Relaxed surfaces of Mn3NiGe3 (Pnma)

Miller indices refer to the conventional cell with roughly a = 6.9 Å, b = 5.4 Å, c = 11.9 Å. A slab's termination, or an adsorbate's site, needn't be the most stable one. Unless it was free, the lattice is the bulk crystal's, which may come from another functional.

A (110) slab (36 Ge, 36 Mn and 12 Ni atoms, net moment 130.9 μB), relaxed in r2SCAN:
84
Lattice="8.6823 0 0 0 11.4978 0 0 0 25.7383" pbc="T T F"
Ge 5.477 1.871 7.178
Mn 3.678 3.755 7.217
Ge 5.39 5.579 7.317
Ge 5.537 9.724 7.271
Mn 3.698 11.412 7.339
Ge 1.958 1.77 7.443
Mn 8.037 1.936 7.41
Mn 7.998 5.764 7.4
Ni 1.006 3.876 7.467
Mn 3.719 7.772 7.473
Mn 8.064 9.487 7.459
Ge 2.041 5.88 7.706
Ge 1.961 9.584 7.909
Ni 6.19 7.625 8.065
Ni 3.836 1.894 9.014
Ge 7.955 0.058 9.083
Ge 8.072 3.842 9.129
Ge 8.212 7.529 9.246
Mn 2.001 0.162 9.631
Mn 6.355 1.95 9.693
Mn 2.012 3.81 9.746
Ge 4.559 4.059 9.698
Mn 2.088 7.569 9.725
Ni 0.45 9.623 9.793
Ge 4.635 11.306 9.838
Mn 6.465 5.774 9.888
Ge 4.665 7.685 9.924
Mn 6.474 9.556 9.878
Ge 1.603 1.937 11.529
Mn 4.162 1.905 11.55
Ni 5.924 3.87 11.61
Mn 8.523 3.855 11.626
Ge 1.649 5.589 11.596
Mn 4.199 5.785 11.645
Ge 1.865 9.813 11.604
Mn 8.542 11.466 11.597
Mn 4.365 9.569 11.709
Mn 8.609 7.701 11.752
Ge 6.779 1.754 12.179
Ni 2.464 7.655 12.335
Ge 6.887 5.892 12.38
Ge 6.919 9.566 12.369
Ge 4.363 0.143 13.358
Ni 0.103 1.906 13.403
Ge 4.331 3.817 13.369
Ge 4.471 7.502 13.559
Mn 2.641 1.952 13.987
Mn 6.885 3.82 14.029
Mn 7.051 0.036 14.094
Ge 0.702 4.064 14.135
Mn 2.708 5.717 14.141
Mn 2.727 9.603 14.112
Ni 5.326 9.618 14.129
Ge 0.918 11.338 14.142
Ge 0.965 7.686 14.21
Mn 7.088 7.654 14.189
Ge 6.585 1.936 15.815
Mn 4.785 0.025 15.851
Mn 4.776 3.807 15.86
Ni 2.118 3.874 15.945
Ge 6.615 5.557 15.901
Mn 0.48 1.82 16.013
Mn 4.895 7.698 16.045
Mn 0.556 9.559 15.992
Ge 6.691 9.808 16.04
Mn 0.567 5.91 16.107
Ge 3.038 1.78 16.492
Ge 3.178 9.591 16.609
Ge 3.295 5.807 16.656
Ni 7.414 7.642 16.724
Ni 5.06 1.876 17.673
Ge 0.606 3.835 17.83
Ge 0.527 0.131 18.032
Mn 3.251 0.015 18.338
Mn 7.53 2.023 18.265
Mn 3.186 3.738 18.279
Ge 0.61 7.518 18.295
Mn 3.213 7.685 18.329
Ni 1.562 9.625 18.272
Mn 7.551 5.663 18.4
Ge 5.86 11.328 18.421
Ge 5.713 3.975 18.467
Mn 7.572 9.504 18.521
Ge 5.773 7.62 18.561

A (012) slab (36 Ge, 36 Mn and 12 Ni atoms, net moment 131.5 μB), relaxed in r2SCAN with the first 31 atoms held:
84
Lattice="6.6773 0 0 0 15.9806 0 0 0 26.0267" pbc="T T F"
Mn 6.625 4.679 10.901
Mn 3.391 12.694 10.876
Ge 2.286 14.932 11.133
Ge 5.625 7.112 11.297
Mn 3.286 1.384 11.528
Mn 0.053 9.35 11.554
Ge 4.411 3.705 11.865
Ni 5.599 11.733 11.901
Ge 1.26 11.831 11.996
Mn 3.339 6.063 12.213
Mn 0 14.054 12.213
Ge 5.417 0.295 12.43
Ni 1.079 0.394 12.525
Ge 2.267 8.421 12.561
Mn 6.625 2.777 12.872
Mn 3.391 10.742 12.898
Ge 1.052 5.015 13.129
Ge 4.391 13.175 13.293
Mn 0.053 7.448 13.524
Mn 3.286 15.413 13.55
Ni 4.417 1.815 13.897
Ge 5.605 9.769 13.861
Ge 2.078 1.914 13.992
Mn 3.339 4.136 14.209
Mn 0 12.127 14.209
Ge 4.599 6.359 14.426
Ni 2.26 6.457 14.521
Ge 1.072 14.484 14.557
Mn 6.625 0.825 14.894
Mn 3.391 8.84 14.868
Ge 2.286 11.078 15.125
Ge 2.263 2.401 7.32
Mn 3.145 5.108 7.495
Ge 4.835 13.071 7.524
Ge 1.189 0.033 7.707
Ge 4.337 7.316 7.932
Mn 0.613 13.631 7.869
Mn 3.429 9.763 8.137
Ni 5.558 15.397 8.116
Ge 5.547 4.398 8.244
Mn 6.342 1.99 8.288
Ge 2.494 12.09 8.486
Ni 1.141 3.995 8.687
Mn 6.667 6.685 8.817
Mn 3.162 14.642 8.837
Ge 4.052 0.996 8.981
Ge 1.03 8.922 9.024
Mn 6.669 11.288 9.363
Mn 3.461 3.306 9.575
Ge 2.075 5.732 9.942
Ni 4.417 5.701 9.901
Ge 5.567 13.654 9.95
Mn 0.037 0.006 10.193
Mn 3.238 7.992 10.23
Ge 4.599 10.186 10.411
Ge 1.09 2.371 10.525
Ni 2.241 10.371 10.472
Ge 5.724 3.202 15.282
Mn 0.002 5.512 15.525
Mn 3.215 13.49 15.5
Ni 5.612 7.936 15.864
Ge 4.465 15.767 15.919
Mn 3.409 2.108 16.109
Ge 1.274 7.92 16.113
Mn 0.045 10.196 16.144
Ge 5.374 12.372 16.4
Ni 1.056 12.539 16.542
Ge 2.113 4.739 16.627
Mn 0.048 14.936 16.92
Mn 4.42 4.466 16.976
Mn 3.472 7.009 17.001
Ge 1.018 1.273 17.22
Ge 4.409 9.405 17.332
Mn 3.274 11.586 17.648
Mn 0.098 3.611 17.686
Ni 4.417 14.073 17.667
Ge 5.788 6.188 17.971
Ni 2.457 2.859 18.083
Mn 3.344 0.296 18.231
Ge 2.148 13.944 18.195
Mn 6.674 8.489 18.295
Ge 4.712 2.476 18.535
Ge 1.024 10.835 18.485
Mn 6.407 12.985 18.813

A (111) slab (36 Ge, 36 Mn and 12 Ni atoms, net moment 131.8 μB), relaxed in r2SCAN with the first 32 atoms held:
84
Lattice="8.6823 0 0 3.5469 12.2643 0 0 0 25.9668" pbc="T T F"
Mn 3.547 1.485 10.825
Mn 9.661 7.617 10.825
Ge 5.258 3.435 11.141
Ge 2.835 9.349 11.188
Mn 7.836 3.28 11.47
Mn 5.372 9.398 11.507
Ge 1.691 3.035 11.679
Ni 9.604 5.237 11.815
Ge 7.95 9.301 11.857
Mn 3.518 5.104 12.117
Mn 9.69 11.203 12.206
Ge 5.243 6.901 12.414
Ge 7.811 0.991 12.497
Ni 3.604 11.107 12.523
Mn 1.773 0.743 12.825
Mn 7.888 6.875 12.825
Ni 3.49 2.643 13.128
Ge 4.418 0.495 13.154
Ge 10.533 6.848 13.236
Mn 6.086 2.547 13.444
Mn 3.576 8.646 13.533
Ge 7.826 4.448 13.793
Ni 6.172 8.512 13.836
Ge 5.403 10.715 13.972
Mn 1.721 4.351 14.144
Mn 7.94 10.47 14.181
Ge 4.259 4.401 14.462
Ge 10.518 10.315 14.509
Mn 0 0 14.826
Mn 6.115 6.132 14.826
Ge 1.711 1.95 15.142
Ge 7.971 7.864 15.19
Ge 6.213 10.784 7.189
Ge 5.357 4.733 7.544
Mn 8.865 10.853 7.525
Mn 2.84 4.744 7.555
Ge 8.82 5.227 7.556
Ge 11.474 10.739 7.915
Mn 6.91 6.801 8.016
Mn 1.001 0.345 8.115
Ni 4.342 6.729 8.163
Ge 2.665 2.329 8.353
Ge 8.848 8.336 8.372
Ni 3.493 0.197 8.674
Mn 5.249 2.369 8.675
Ge 5.144 8.828 8.727
Mn 2.634 8.4 8.775
Ni 7.115 4.125 8.947
Ge 7.973 1.992 9.171
Mn 9.745 3.886 9.464
Mn 7.166 10.056 9.564
Ge 2.708 5.987 9.789
Ge 5.472 0.029 9.863
Ni 9.702 10.042 9.868
Mn 5.328 5.783 10.159
Mn 11.521 11.96 10.202
Ge 7.89 5.835 10.339
Ge 5.423 11.79 10.494
Mn 4.288 1.739 15.49
Mn 10.502 7.94 15.498
Ge 6.814 1.477 15.749
Ni 6.01 3.722 15.882
Ge 4.377 7.781 15.851
Mn 8.671 3.667 16.203
Mn 6.148 9.631 16.216
Ge 1.714 5.501 16.318
Ni 8.927 9.686 16.326
Ge 7.793 11.725 16.64
Mn 4.404 5.433 16.915
Ni 8.759 1.205 16.996
Mn 10.604 11.406 17.018
Ge 4.556 11.355 17.16
Ge 6.981 5.363 17.319
Mn 2.541 1.207 17.59
Mn 8.701 7.16 17.557
Ni 2.714 7.064 17.662
Ge 4.385 3.014 17.802
Mn 4.097 9.09 18.092
Mn 6.883 2.758 18.155
Ge 10.282 9.056 18.279
Ge 6.213 7.698 18.362
Mn 2.366 4.467 18.533
Mn 7.786 9.72 18.479
Ge 9.343 2.691 18.691

A (011) slab (36 Ge, 36 Mn and 12 Ni atoms, net moment 131.5 μB), relaxed in r2SCAN with the first 32 atoms held:
84
Lattice="6.6773 0 0 0 12.7669 0 0 0 28.8674" pbc="T T F"
Mn 6.625 4.658 11.732
Mn 3.391 11.042 11.732
Ge 1.072 2.348 12.138
Ge 2.267 8.732 12.138
Mn 0 0 12.545
Mn 3.339 6.383 12.545
Ge 4.411 4.035 12.952
Ge 5.605 10.419 12.952
Mn 3.286 1.725 13.357
Mn 0.053 8.109 13.357
Ge 1.052 5.674 13.743
Ge 2.286 12.058 13.743
Mn 6.625 3.468 14.199
Mn 3.391 9.851 14.199
Ge 5.417 0.973 14.555
Ni 1.079 1.096 14.614
Ge 4.599 7.356 14.555
Ni 2.26 7.479 14.614
Mn 3.339 5.177 15.044
Mn 0 11.561 15.044
Ni 4.417 2.875 15.473
Ge 2.078 2.999 15.532
Ni 5.599 9.259 15.473
Ge 1.26 9.382 15.532
Mn 3.286 0.504 15.889
Mn 0.053 6.887 15.889
Ge 5.625 4.681 16.344
Ge 4.391 11.064 16.344
Mn 6.625 2.246 16.73
Mn 3.391 8.63 16.73
Ge 2.267 6.32 17.135
Ge 1.072 12.703 17.135
Mn 6.572 2.032 7.444
Ge 0.37 4.493 7.426
Mn 3.444 8.416 7.444
Ge 2.968 10.877 7.426
Ge 4.36 6.132 8.063
Ge 5.656 12.516 8.063
Mn 2.952 4.06 8.235
Mn 0.387 10.444 8.235
Ge 2.079 1.627 8.636
Ge 1.259 8.01 8.636
Ge 5.397 3.486 9.269
Mn 6.581 6.065 9.258
Ge 4.619 9.87 9.269
Mn 3.435 12.448 9.258
Ni 1.03 3.462 9.797
Ni 2.308 9.845 9.797
Mn 6.548 1.249 10.097
Mn 3.468 7.632 10.097
Ni 4.363 5.233 10.455
Ge 2.037 5.471 10.516
Ni 5.653 11.617 10.455
Ge 1.302 11.855 10.516
Mn 3.305 2.856 10.799
Mn 0.033 9.239 10.799
Ge 4.409 0.664 11.401
Ge 5.607 7.048 11.401
Mn 3.412 3.952 17.555
Mn 6.604 10.335 17.555
Ge 4.459 1.6 18.026
Ge 5.557 7.984 18.026
Mn 0.032 5.677 18.368
Mn 3.307 12.061 18.368
Ge 1.096 3.3 18.717
Ge 2.243 9.683 18.717
Mn 0.107 1.113 19.22
Mn 3.232 7.497 19.22
Ni 2.256 5.152 19.481
Ni 1.083 11.536 19.481
Ge 4.582 4.92 19.646
Ge 5.434 11.303 19.646
Mn 3.262 2.761 20.142
Mn 0.077 9.144 20.142
Ni 4.482 0.569 20.29
Ni 5.534 6.952 20.29
Ge 2.212 0.453 20.781
Ge 1.127 6.837 20.781
Mn 0.093 4.455 20.935
Mn 3.246 10.839 20.935
Ge 5.696 2.231 21.387
Ge 4.32 8.615 21.387
Mn 3.406 6.202 21.604
Mn 6.61 12.585 21.604
